Relaxed structures from a DFT study of Ir(C2H4)2(acac) adsorbed on Ir(211) precovered with 4.4 Al per nm²

They can include metastable forms and reference structures, such as a clean host or a free molecule. Learned potentials proposed many of the starting structures, and made any amorphous part.

A slab (Al8Ir120), relaxed in rev-vdW-DF2 with the first 60 atoms held:
128
Lattice="13.643 0 0 -2.7286 13.3674 0 0 0 25" pbc="T T F"
Ir 6.822 0 6
Ir -0.273 1.337 6
Ir 6.276 2.674 6
Ir -0.819 4.01 6
Ir 5.73 5.347 6
Ir -1.364 6.684 6
Ir 5.184 8.02 6
Ir -1.91 9.357 6
Ir 4.639 10.694 6
Ir -2.456 12.031 6
Ir 2.183 0.446 6.788
Ir 8.732 1.782 6.788
Ir 1.637 3.119 6.788
Ir 8.186 4.456 6.788
Ir 1.091 5.792 6.788
Ir 7.64 7.129 6.788
Ir 0.546 8.466 6.788
Ir 7.094 9.803 6.788
Ir 0 11.139 6.788
Ir 6.549 12.476 6.788
Ir 11.187 0.891 7.575
Ir 4.093 2.228 7.575
Ir 10.642 3.565 7.575
Ir 3.547 4.901 7.575
Ir 10.096 6.238 7.575
Ir 3.002 7.575 7.575
Ir 9.55 8.912 7.575
Ir 2.456 10.248 7.575
Ir 9.004 11.585 7.575
Ir 1.91 12.922 7.575
Ir 0 0 8.363
Ir 6.549 1.337 8.363
Ir -0.546 2.674 8.363
Ir 6.003 4.01 8.363
Ir -1.091 5.347 8.363
Ir 5.457 6.684 8.363
Ir -1.637 8.02 8.363
Ir 4.912 9.357 8.363
Ir -2.183 10.694 8.363
Ir 4.366 12.031 8.363
Ir 9.004 0.446 9.151
Ir 1.91 1.782 9.151
Ir 8.459 3.119 9.151
Ir 1.364 4.456 9.151
Ir 7.913 5.792 9.151
Ir 0.819 7.129 9.151
Ir 7.367 8.466 9.151
Ir 0.273 9.803 9.151
Ir 6.822 11.139 9.151
Ir -0.273 12.476 9.151
Ir 4.366 0.891 9.938
Ir 10.914 2.228 9.938
Ir 3.82 3.565 9.938
Ir 10.369 4.901 9.938
Ir 3.274 6.238 9.938
Ir 9.823 7.575 9.938
Ir 2.729 8.912 9.938
Ir 9.277 10.248 9.938
Ir 2.183 11.585 9.938
Ir 8.732 12.922 9.938
Ir 13.361 1.321 10.679
Ir 6.262 2.675 10.667
Ir 12.813 4.005 10.665
Ir 5.715 5.359 10.679
Ir 12.264 6.683 10.664
Ir 5.166 8.017 10.662
Ir 11.708 9.368 10.683
Ir 4.628 10.677 10.677
Ir 11.169 12.03 10.663
Ir 4.072 13.362 10.668
Ir 2.153 0.449 11.501
Ir 8.7 1.777 11.524
Ir 1.609 3.117 11.518
Ir 8.159 4.449 11.517
Ir 1.055 5.786 11.52
Ir 7.611 7.116 11.5
Ir 0.512 8.458 11.511
Ir 7.058 9.805 11.495
Ir -0.028 11.127 11.499
Ir 6.517 12.474 11.512
Ir 11.179 0.893 12.261
Ir 4.081 2.234 12.274
Ir 10.633 3.559 12.271
Ir 3.54 4.899 12.262
Ir 10.084 6.232 12.274
Ir 2.999 7.572 12.261
Ir 9.548 8.91 12.271
Ir 2.447 10.244 12.262
Ir 9 11.594 12.26
Ir 1.908 12.923 12.278
Ir 6.545 1.339 13.033
Ir 13.094 2.659 13.04
Ir 6.001 4.023 13.047
Ir 12.536 5.338 13.029
Ir 11.995 8.03 13.032
Ir 4.358 12.019 13.03
Ir 5.444 6.715 13.062
Ir 4.905 9.316 13.055
Ir -2.191 10.732 13.058
Ir -2.721 13.334 13.067
Ir 7.384 8.475 13.822
Ir -0.254 12.477 13.822
Ir 8.976 0.428 13.942
Ir 1.879 1.759 13.925
Ir 8.43 3.114 13.933
Ir 1.331 4.447 13.942
Ir 7.872 5.807 13.924
Ir 0.747 7.119 13.941
Ir 0.232 9.807 13.935
Ir 6.747 11.106 13.936
Ir 3.184 6.24 14.533
Ir 2.644 8.876 14.53
Ir 9.202 10.257 14.53
Ir 8.653 12.879 14.533
Ir 4.358 0.89 14.59
Ir 10.887 2.205 14.586
Ir 3.79 3.572 14.584
Ir 10.345 4.899 14.592
Ir 9.803 7.588 14.584
Ir 2.167 11.567 14.583
Al 13.23 1.152 15.203
Al 6.148 2.68 15.213
Al 12.696 3.951 15.209
Al 5.529 5.465 15.204
Al 12.138 6.686 15.215
Al 11.544 9.477 15.203
Al 4.499 10.503 15.205
Al 3.977 13.31 15.211

A slab (Al8Ir120), relaxed in rev-vdW-DF2 with the first 60 atoms held:
128
Lattice="13.643 0 0 -2.7286 13.3674 0 0 0 25" pbc="T T F"
Ir 6.822 0 6
Ir -0.273 1.337 6
Ir 6.276 2.674 6
Ir -0.819 4.01 6
Ir 5.73 5.347 6
Ir -1.364 6.684 6
Ir 5.184 8.02 6
Ir -1.91 9.357 6
Ir 4.639 10.694 6
Ir -2.456 12.031 6
Ir 2.183 0.446 6.788
Ir 8.732 1.782 6.788
Ir 1.637 3.119 6.788
Ir 8.186 4.456 6.788
Ir 1.091 5.792 6.788
Ir 7.64 7.129 6.788
Ir 0.546 8.466 6.788
Ir 7.094 9.803 6.788
Ir 0 11.139 6.788
Ir 6.549 12.476 6.788
Ir 11.187 0.891 7.575
Ir 4.093 2.228 7.575
Ir 10.642 3.565 7.575
Ir 3.547 4.901 7.575
Ir 10.096 6.238 7.575
Ir 3.002 7.575 7.575
Ir 9.55 8.912 7.575
Ir 2.456 10.248 7.575
Ir 9.004 11.585 7.575
Ir 1.91 12.922 7.575
Ir 0 0 8.363
Ir 6.549 1.337 8.363
Ir -0.546 2.674 8.363
Ir 6.003 4.01 8.363
Ir -1.091 5.347 8.363
Ir 5.457 6.684 8.363
Ir -1.637 8.02 8.363
Ir 4.912 9.357 8.363
Ir -2.183 10.694 8.363
Ir 4.366 12.031 8.363
Ir 9.004 0.446 9.151
Ir 1.91 1.782 9.151
Ir 8.459 3.119 9.151
Ir 1.364 4.456 9.151
Ir 7.913 5.792 9.151
Ir 0.819 7.129 9.151
Ir 7.367 8.466 9.151
Ir 0.273 9.803 9.151
Ir 6.822 11.139 9.151
Ir -0.273 12.476 9.151
Ir 4.366 0.891 9.938
Ir 10.914 2.228 9.938
Ir 3.82 3.565 9.938
Ir 10.369 4.901 9.938
Ir 3.274 6.238 9.938
Ir 9.823 7.575 9.938
Ir 2.729 8.912 9.938
Ir 9.277 10.248 9.938
Ir 2.183 11.585 9.938
Ir 8.732 12.922 9.938
Ir 13.35 1.32 10.683
Ir 6.266 2.66 10.679
Ir 12.812 4.008 10.666
Ir 5.719 5.342 10.666
Ir 12.266 6.683 10.666
Ir 5.171 8.019 10.666
Ir 11.718 9.368 10.679
Ir 4.622 10.704 10.677
Ir 11.168 12.027 10.661
Ir 4.065 13.364 10.666
Ir 2.147 0.449 11.491
Ir 8.698 1.785 11.5
Ir 1.61 3.118 11.516
Ir 8.16 4.455 11.519
Ir 1.061 5.788 11.526
Ir 7.608 7.123 11.525
Ir 0.516 8.458 11.516
Ir 7.061 9.794 11.512
Ir -0.032 11.125 11.492
Ir 6.516 12.463 11.495
Ir 11.184 0.896 12.27
Ir 4.082 2.237 12.263
Ir 10.631 3.57 12.273
Ir 3.538 4.899 12.271
Ir 10.086 6.238 12.272
Ir 2.992 7.572 12.273
Ir 9.544 8.906 12.262
Ir 2.447 10.239 12.263
Ir 9.001 11.578 12.26
Ir 1.909 12.924 12.274
Ir -0.543 2.665 13.037
Ir 6.006 4 13.046
Ir 12.549 5.348 13.041
Ir 5.449 6.679 13.035
Ir 11.998 8.029 13.041
Ir 4.896 9.359 13.035
Ir 6.555 1.304 13.062
Ir 11.441 10.721 13.059
Ir 4.349 12.062 13.052
Ir 10.914 13.331 13.056
Ir 9.025 0.445 13.823
Ir -0.293 12.473 13.808
Ir 1.88 1.753 13.935
Ir 8.429 3.089 13.925
Ir 1.339 4.441 13.934
Ir 7.885 5.785 13.934
Ir 0.789 7.132 13.933
Ir 7.332 8.469 13.94
Ir 0.229 9.816 13.935
Ir 6.739 11.14 13.937
Ir 4.301 0.857 14.534
Ir 9.186 10.255 14.533
Ir 2.106 11.592 14.534
Ir 8.665 12.886 14.529
Ir 10.903 2.211 14.583
Ir 3.797 3.541 14.585
Ir 10.349 4.895 14.591
Ir 3.251 6.232 14.592
Ir 9.789 7.583 14.585
Ir 2.695 8.924 14.586
Al 13.244 1.155 15.204
Al 6.152 2.493 15.206
Al 12.71 3.956 15.214
Al 5.604 5.29 15.212
Al 12.139 6.689 15.212
Al 5.044 8.024 15.209
Al 11.531 9.473 15.201
Al 4.442 10.811 15.207

A slab (Al8Ir120), relaxed in rev-vdW-DF2 with the first 60 atoms held:
128
Lattice="13.643 0 0 -2.7286 13.3674 0 0 0 25" pbc="T T F"
Ir 6.822 0 6
Ir -0.273 1.337 6
Ir 6.276 2.674 6
Ir -0.819 4.01 6
Ir 5.73 5.347 6
Ir -1.364 6.684 6
Ir 5.184 8.02 6
Ir -1.91 9.357 6
Ir 4.639 10.694 6
Ir -2.456 12.031 6
Ir 2.183 0.446 6.788
Ir 8.732 1.782 6.788
Ir 1.637 3.119 6.788
Ir 8.186 4.456 6.788
Ir 1.091 5.792 6.788
Ir 7.64 7.129 6.788
Ir 0.546 8.466 6.788
Ir 7.094 9.803 6.788
Ir 0 11.139 6.788
Ir 6.549 12.476 6.788
Ir 11.187 0.891 7.575
Ir 4.093 2.228 7.575
Ir 10.642 3.565 7.575
Ir 3.547 4.901 7.575
Ir 10.096 6.238 7.575
Ir 3.002 7.575 7.575
Ir 9.55 8.912 7.575
Ir 2.456 10.248 7.575
Ir 9.004 11.585 7.575
Ir 1.91 12.922 7.575
Ir 0 0 8.363
Ir 6.549 1.337 8.363
Ir -0.546 2.674 8.363
Ir 6.003 4.01 8.363
Ir -1.091 5.347 8.363
Ir 5.457 6.684 8.363
Ir -1.637 8.02 8.363
Ir 4.912 9.357 8.363
Ir -2.183 10.694 8.363
Ir 4.366 12.031 8.363
Ir 9.004 0.446 9.151
Ir 1.91 1.782 9.151
Ir 8.459 3.119 9.151
Ir 1.364 4.456 9.151
Ir 7.913 5.792 9.151
Ir 0.819 7.129 9.151
Ir 7.367 8.466 9.151
Ir 0.273 9.803 9.151
Ir 6.822 11.139 9.151
Ir -0.273 12.476 9.151
Ir 4.366 0.891 9.938
Ir 10.914 2.228 9.938
Ir 3.82 3.565 9.938
Ir 10.369 4.901 9.938
Ir 3.274 6.238 9.938
Ir 9.823 7.575 9.938
Ir 2.729 8.912 9.938
Ir 9.277 10.248 9.938
Ir 2.183 11.585 9.938
Ir 8.732 12.922 9.938
Ir 13.349 1.337 10.672
Ir 6.254 2.67 10.661
Ir 12.812 4.009 10.702
Ir 5.717 5.346 10.658
Ir 12.26 6.677 10.671
Ir 5.163 8.017 10.661
Ir 11.722 9.343 10.686
Ir 4.626 10.693 10.659
Ir 11.172 12.04 10.686
Ir 4.08 13.364 10.657
Ir 2.15 0.432 11.499
Ir 8.699 1.777 11.518
Ir 1.604 3.118 11.491
Ir 8.153 4.451 11.517
Ir 1.063 5.783 11.491
Ir 7.609 7.125 11.518
Ir 0.51 8.467 11.499
Ir 7.065 9.798 11.522
Ir -0.029 11.134 11.51
Ir 6.517 12.471 11.519
Ir 11.19 0.893 12.263
Ir 4.083 2.226 12.276
Ir 10.643 3.566 12.256
Ir 3.529 4.9 12.273
Ir 10.099 6.239 12.262
Ir 2.992 7.575 12.275
Ir 9.547 8.916 12.261
Ir 2.438 10.25 12.271
Ir 9.002 11.582 12.262
Ir 1.892 12.914 12.271
Ir 6.534 1.333 13.018
Ir 5.99 4.005 13.018
Ir 5.448 6.684 13.022
Ir 4.904 9.357 13.024
Ir 4.352 12.024 13.025
Ir 13.632 0.034 13.073
Ir -0.539 2.644 13.094
Ir -1.097 5.376 13.092
Ir 12.009 7.984 13.073
Ir -2.184 10.693 13.058
Ir 1.916 1.789 13.818
Ir 0.827 7.126 13.819
Ir 8.943 0.437 13.936
Ir 8.434 3.113 13.943
Ir 1.316 4.446 13.907
Ir 7.853 5.776 13.936
Ir 7.344 8.459 13.938
Ir 0.232 9.781 13.924
Ir 6.796 11.135 13.938
Ir -0.32 12.48 13.925
Ir 10.84 2.204 14.533
Ir 10.29 4.894 14.534
Ir 9.753 7.541 14.536
Ir 8.653 12.925 14.536
Ir 4.338 0.887 14.584
Ir 3.795 3.562 14.582
Ir 3.251 6.234 14.582
Ir 2.704 8.906 14.583
Ir 9.251 10.243 14.583
Ir 2.146 11.577 14.584
Al 6.144 2.647 15.212
Al 12.627 3.971 15.185
Al 5.597 5.319 15.219
Al 5.054 7.995 15.215
Al 11.59 9.212 15.2
Al 4.505 10.667 15.213
Al 10.999 12.109 15.199
Al 3.95 13.338 15.217

A slab (Al8Ir120), relaxed in rev-vdW-DF2 with the first 60 atoms held:
128
Lattice="13.643 0 0 -2.7286 13.3674 0 0 0 25" pbc="T T F"
Ir 6.822 0 6
Ir -0.273 1.337 6
Ir 6.276 2.674 6
Ir -0.819 4.01 6
Ir 5.73 5.347 6
Ir -1.364 6.684 6
Ir 5.184 8.02 6
Ir -1.91 9.357 6
Ir 4.639 10.694 6
Ir -2.456 12.031 6
Ir 2.183 0.446 6.788
Ir 8.732 1.782 6.788
Ir 1.637 3.119 6.788
Ir 8.186 4.456 6.788
Ir 1.091 5.792 6.788
Ir 7.64 7.129 6.788
Ir 0.546 8.466 6.788
Ir 7.094 9.803 6.788
Ir 0 11.139 6.788
Ir 6.549 12.476 6.788
Ir 11.187 0.891 7.575
Ir 4.093 2.228 7.575
Ir 10.642 3.565 7.575
Ir 3.547 4.901 7.575
Ir 10.096 6.238 7.575
Ir 3.002 7.575 7.575
Ir 9.55 8.912 7.575
Ir 2.456 10.248 7.575
Ir 9.004 11.585 7.575
Ir 1.91 12.922 7.575
Ir 0 0 8.363
Ir 6.549 1.337 8.363
Ir -0.546 2.674 8.363
Ir 6.003 4.01 8.363
Ir -1.091 5.347 8.363
Ir 5.457 6.684 8.363
Ir -1.637 8.02 8.363
Ir 4.912 9.357 8.363
Ir -2.183 10.694 8.363
Ir 4.366 12.031 8.363
Ir 9.004 0.446 9.151
Ir 1.91 1.782 9.151
Ir 8.459 3.119 9.151
Ir 1.364 4.456 9.151
Ir 7.913 5.792 9.151
Ir 0.819 7.129 9.151
Ir 7.367 8.466 9.151
Ir 0.273 9.803 9.151
Ir 6.822 11.139 9.151
Ir -0.273 12.476 9.151
Ir 4.366 0.891 9.938
Ir 10.914 2.228 9.938
Ir 3.82 3.565 9.938
Ir 10.369 4.901 9.938
Ir 3.274 6.238 9.938
Ir 9.823 7.575 9.938
Ir 2.729 8.912 9.938
Ir 9.277 10.248 9.938
Ir 2.183 11.585 9.938
Ir 8.732 12.922 9.938
Ir 13.35 1.335 10.662
Ir 6.266 2.656 10.682
Ir 12.811 4.009 10.659
Ir 5.716 5.345 10.671
Ir 12.266 6.681 10.659
Ir 5.167 8.034 10.683
Ir 11.719 9.353 10.657
Ir 4.618 10.707 10.687
Ir 11.166 12.027 10.659
Ir 4.078 13.349 10.686
Ir 2.153 0.442 11.515
Ir 8.7 1.788 11.494
Ir 1.608 3.117 11.521
Ir 8.153 4.453 11.517
Ir 1.062 5.786 11.522
Ir 7.607 7.121 11.516
Ir 0.513 8.46 11.517
Ir 7.066 9.786 11.493
Ir -0.038 11.133 11.51
Ir 6.518 12.471 11.478
Ir 11.181 0.896 12.275
Ir 4.089 2.231 12.261
Ir 10.622 3.568 12.27
Ir 3.542 4.901 12.27
Ir 10.08 6.234 12.269
Ir 2.996 7.572 12.262
Ir 9.533 8.901 12.271
Ir 2.459 10.248 12.257
Ir 8.997 11.581 12.274
Ir 1.914 12.925 12.256
Ir 13.641 -0.001 13.019
Ir 13.094 2.677 13.028
Ir 6 4 13.046
Ir 12.543 5.344 13.03
Ir 5.451 6.691 13.047
Ir 11.992 8.015 13.026
Ir 11.439 10.685 13.014
Ir 6.556 1.289 13.074
Ir 4.899 9.404 13.075
Ir 4.358 12.029 13.142
Ir 9.002 0.428 13.809
Ir 6.811 11.155 13.809
Ir 1.884 1.773 13.936
Ir 8.418 3.089 13.925
Ir 1.34 4.449 13.929
Ir 7.874 5.784 13.934
Ir 0.788 7.125 13.935
Ir 7.316 8.477 13.924
Ir 0.218 9.802 13.932
Ir -0.32 12.454 13.932
Ir 4.291 0.847 14.529
Ir 2.641 8.92 14.53
Ir 2.091 11.565 14.508
Ir 10.887 2.218 14.58
Ir 3.803 3.548 14.588
Ir 10.331 4.89 14.584
Ir 3.251 6.247 14.588
Ir 9.782 7.569 14.585
Ir 9.244 10.248 14.581
Ir 8.715 12.921 14.578
Al 13.244 1.312 15.216
Al 6.141 2.494 15.205
Al 12.689 3.982 15.216
Al 5.601 5.321 15.21
Al 12.133 6.654 15.212
Al 4.989 8.132 15.206
Al 11.588 9.329 15.213
Al 11.054 12.002 15.215

A slab (Al8C9H15Ir121O2), relaxed in rev-vdW-DF2 with the first 60 atoms held:
155
Lattice="13.643 0 0 -2.7286 13.3674 0 0 0 27.5" pbc="T T F"
Ir 6.822 0 6
Ir -0.273 1.337 6
Ir 6.276 2.674 6
Ir -0.819 4.01 6
Ir 5.73 5.347 6
Ir -1.364 6.684 6
Ir 5.184 8.02 6
Ir -1.91 9.357 6
Ir 4.639 10.694 6
Ir -2.456 12.031 6
Ir 2.183 0.446 6.788
Ir 8.732 1.782 6.788
Ir 1.637 3.119 6.788
Ir 8.186 4.456 6.788
Ir 1.091 5.792 6.788
Ir 7.64 7.129 6.788
Ir 0.546 8.466 6.788
Ir 7.094 9.803 6.788
Ir 0 11.139 6.788
Ir 6.549 12.476 6.788
Ir 11.187 0.891 7.575
Ir 4.093 2.228 7.575
Ir 10.642 3.565 7.575
Ir 3.547 4.901 7.575
Ir 10.096 6.238 7.575
Ir 3.002 7.575 7.575
Ir 9.55 8.912 7.575
Ir 2.456 10.248 7.575
Ir 9.004 11.585 7.575
Ir 1.91 12.922 7.575
Ir 0 0 8.363
Ir 6.549 1.337 8.363
Ir -0.546 2.674 8.363
Ir 6.003 4.01 8.363
Ir -1.091 5.347 8.363
Ir 5.457 6.684 8.363
Ir -1.637 8.02 8.363
Ir 4.912 9.357 8.363
Ir -2.183 10.694 8.363
Ir 4.366 12.031 8.363
Ir 9.004 0.446 9.151
Ir 1.91 1.782 9.151
Ir 8.459 3.119 9.151
Ir 1.364 4.456 9.151
Ir 7.913 5.792 9.151
Ir 0.819 7.129 9.151
Ir 7.367 8.466 9.151
Ir 0.273 9.803 9.151
Ir 6.822 11.139 9.151
Ir -0.273 12.476 9.151
Ir 4.366 0.891 9.938
Ir 10.914 2.228 9.938
Ir 3.82 3.565 9.938
Ir 10.369 4.901 9.938
Ir 3.274 6.238 9.938
Ir 9.823 7.575 9.938
Ir 2.729 8.912 9.938
Ir 9.277 10.248 9.938
Ir 2.183 11.585 9.938
Ir 8.732 12.922 9.938
Ir 13.362 1.319 10.672
Ir 6.261 2.674 10.664
Ir 12.812 4.012 10.667
Ir 5.716 5.359 10.678
Ir 12.261 6.688 10.667
Ir 5.167 8.017 10.661
Ir 11.704 9.361 10.695
Ir 4.632 10.675 10.675
Ir 11.165 12.025 10.667
Ir 4.07 13.363 10.664
Ir 2.151 0.445 11.5
Ir 8.698 1.776 11.52
Ir 1.608 3.117 11.515
Ir 8.155 4.449 11.515
Ir 1.057 5.787 11.513
Ir 7.617 7.12 11.494
Ir 0.512 8.457 11.509
Ir 7.069 9.805 11.496
Ir -0.028 11.126 11.499
Ir 6.519 12.476 11.507
Ir 11.181 0.885 12.252
Ir 4.076 2.233 12.272
Ir 10.63 3.562 12.257
Ir 3.542 4.899 12.261
Ir 10.086 6.237 12.266
Ir 3.003 7.573 12.258
Ir 9.543 8.927 12.319
Ir 2.462 10.247 12.251
Ir 8.995 11.577 12.304
Ir 1.908 12.921 12.274
Ir 6.537 1.338 13.026
Ir 13.092 2.663 13.02
Ir 5.995 4.019 13.039
Ir 12.541 5.342 13.037
Ir 4.36 12.021 13.028
Ir 5.446 6.715 13.064
Ir 12 8.015 13.068
Ir 4.915 9.313 13.068
Ir -2.192 10.74 13.062
Ir -2.721 13.334 13.064
Ir 7.371 8.458 13.808
Ir -0.255 12.477 13.825
Ir 8.961 0.437 13.941
Ir 1.879 1.758 13.925
Ir 8.417 3.107 13.929
Ir 1.338 4.452 13.937
Ir 7.864 5.797 13.931
Ir 0.761 7.116 13.925
Ir 0.265 9.81 13.917
Ir 6.747 11.118 13.903
Ir 3.191 6.242 14.535
Ir 2.655 8.875 14.53
Ir 8.634 12.927 14.522
Ir 4.356 0.89 14.589
Ir 10.876 2.214 14.574
Ir 3.791 3.571 14.583
Ir 10.327 4.882 14.551
Ir 9.793 7.542 14.601
Ir 2.165 11.572 14.579
Ir 9.232 10.279 14.699
Al 11.686 9.455 15.143
Al 13.232 1.202 15.165
Al 6.147 2.678 15.213
Al 12.71 3.928 15.181
Al 5.532 5.451 15.203
Al 4.485 10.53 15.195
Al 3.979 13.316 15.212
Al 12.139 6.643 15.289
H 6.354 8.324 16.575
C 10.128 10.561 16.676
H -2.212 12.289 16.716
O 11.244 9.679 16.888
C 8.752 10.141 16.86
H 0.207 7.8 16.979
H 8.056 10.966 17.042
C 10.541 11.899 17.236
H 9.722 12.626 17.161
C 8.255 8.878 17.331
H 9.562 5.302 17.354
Ir 11.025 7.586 17.38
H 11.316 4.793 17.513
C 6.779 8.711 17.523
O 8.956 7.854 17.599
C -0.485 7.348 17.7
H 6.281 9.664 17.75
C 10.549 5.525 17.771
H -0.197 6.325 17.973
H 6.576 7.972 18.309
H 10.804 11.758 18.3
H -0.936 9.273 18.611
C -1.065 8.192 18.709
C 10.677 6.239 18.988
H 9.791 6.593 19.521
H 11.548 6.049 19.618
H -1.155 7.845 19.738

A slab (Al8C9H15Ir121O2), relaxed in rev-vdW-DF2 with the first 60 atoms held:
155
Lattice="13.643 0 0 -2.7286 13.3674 0 0 0 27.5" pbc="T T F"
Ir 6.822 0 6
Ir -0.273 1.337 6
Ir 6.276 2.674 6
Ir -0.819 4.01 6
Ir 5.73 5.347 6
Ir -1.364 6.684 6
Ir 5.184 8.02 6
Ir -1.91 9.357 6
Ir 4.639 10.694 6
Ir -2.456 12.031 6
Ir 2.183 0.446 6.788
Ir 8.732 1.782 6.788
Ir 1.637 3.119 6.788
Ir 8.186 4.456 6.788
Ir 1.091 5.792 6.788
Ir 7.64 7.129 6.788
Ir 0.546 8.466 6.788
Ir 7.094 9.803 6.788
Ir 0 11.139 6.788
Ir 6.549 12.476 6.788
Ir 11.187 0.891 7.575
Ir 4.093 2.228 7.575
Ir 10.642 3.565 7.575
Ir 3.547 4.901 7.575
Ir 10.096 6.238 7.575
Ir 3.002 7.575 7.575
Ir 9.55 8.912 7.575
Ir 2.456 10.248 7.575
Ir 9.004 11.585 7.575
Ir 1.91 12.922 7.575
Ir 0 0 8.363
Ir 6.549 1.337 8.363
Ir -0.546 2.674 8.363
Ir 6.003 4.01 8.363
Ir -1.091 5.347 8.363
Ir 5.457 6.684 8.363
Ir -1.637 8.02 8.363
Ir 4.912 9.357 8.363
Ir -2.183 10.694 8.363
Ir 4.366 12.031 8.363
Ir 9.004 0.446 9.151
Ir 1.91 1.782 9.151
Ir 8.459 3.119 9.151
Ir 1.364 4.456 9.151
Ir 7.913 5.792 9.151
Ir 0.819 7.129 9.151
Ir 7.367 8.466 9.151
Ir 0.273 9.803 9.151
Ir 6.822 11.139 9.151
Ir -0.273 12.476 9.151
Ir 4.366 0.891 9.938
Ir 10.914 2.228 9.938
Ir 3.82 3.565 9.938
Ir 10.369 4.901 9.938
Ir 3.274 6.238 9.938
Ir 9.823 7.575 9.938
Ir 2.729 8.912 9.938
Ir 9.277 10.248 9.938
Ir 2.183 11.585 9.938
Ir 8.732 12.922 9.938
Ir 13.353 1.321 10.684
Ir 6.262 2.671 10.677
Ir 12.815 3.996 10.682
Ir 5.717 5.36 10.682
Ir 12.262 6.69 10.68
Ir 5.163 8.021 10.672
Ir 11.708 9.367 10.681
Ir 4.623 10.677 10.677
Ir 11.163 12.031 10.679
Ir 4.069 13.364 10.667
Ir 2.15 0.448 11.495
Ir 8.699 1.788 11.509
Ir 1.608 3.119 11.513
Ir 8.162 4.449 11.517
Ir 1.055 5.786 11.523
Ir 7.611 7.114 11.491
Ir 0.513 8.454 11.506
Ir 7.059 9.787 11.469
Ir -0.033 11.128 11.493
Ir 6.512 12.473 11.493
Ir 11.166 0.895 12.277
Ir 4.092 2.236 12.274
Ir 10.637 3.561 12.285
Ir 3.542 4.899 12.264
Ir 10.088 6.232 12.281
Ir 3.004 7.571 12.263
Ir 9.55 8.908 12.267
Ir 2.453 10.243 12.256
Ir 8.989 11.592 12.263
Ir 1.902 12.929 12.272
Ir 12.539 5.339 13.041
Ir 11.997 8.042 13.05
Ir 4.334 12.02 13.013
Ir 6.557 1.331 13.056
Ir -0.535 2.646 13.065
Ir 6.01 4.026 13.056
Ir 5.446 6.715 13.071
Ir 4.904 9.326 13.095
Ir 11.452 10.727 13.071
Ir 10.915 13.34 13.09
Ir 7.368 8.469 13.805
Ir -0.268 12.48 13.816
Ir 8.976 0.44 13.913
Ir 1.903 1.764 13.881
Ir 8.448 3.105 13.925
Ir 1.334 4.447 13.944
Ir 7.887 5.815 13.923
Ir 0.753 7.128 13.949
Ir 0.238 9.801 13.897
Ir 6.759 11.109 13.864
Ir 3.188 6.242 14.539
Ir 2.644 8.889 14.535
Ir 9.18 10.236 14.502
Ir 8.612 12.865 14.54
Ir 4.364 0.88 14.602
Ir 10.941 2.2 14.616
Ir 3.793 3.572 14.585
Ir 10.35 4.902 14.599
Ir 9.819 7.623 14.602
Ir 2.141 11.564 14.558
Al 6.143 2.679 15.213
Al 12.707 3.945 15.218
Al 5.535 5.461 15.209
Al 12.129 6.709 15.218
Al 13.246 0.972 15.332
Al 11.498 9.666 15.33
Al 4.462 10.562 15.272
Al 3.943 13.255 15.27
Ir 6.184 12.318 16.12
H 5.975 9.456 16.725
O 0.334 0.214 16.8
O -1.799 10.672 16.795
H 9.292 1.554 17.006
H 2.317 2.057 17.018
H 0.741 9.744 17.032
H 8.051 10.65 17.172
C 5.886 10.412 17.268
C 1.404 0.219 17.527
C 9.288 0.588 17.517
C -0.817 11.085 17.529
C 7.123 11.066 17.578
H 7.126 0.564 17.734
C 1.935 1.558 17.931
C 0.191 10.06 17.942
C -0.634 12.425 17.911
C 5.323 13.36 17.876
H 5.077 10.437 18.005
H 10.195 0.365 18.084
H 1.12 2.186 18.324
H -0.317 9.167 18.337
H 7.232 11.559 18.549
H 0.234 12.602 18.546
H 2.748 1.493 18.663
H 0.911 10.44 18.676
H 5.265 12.66 18.716
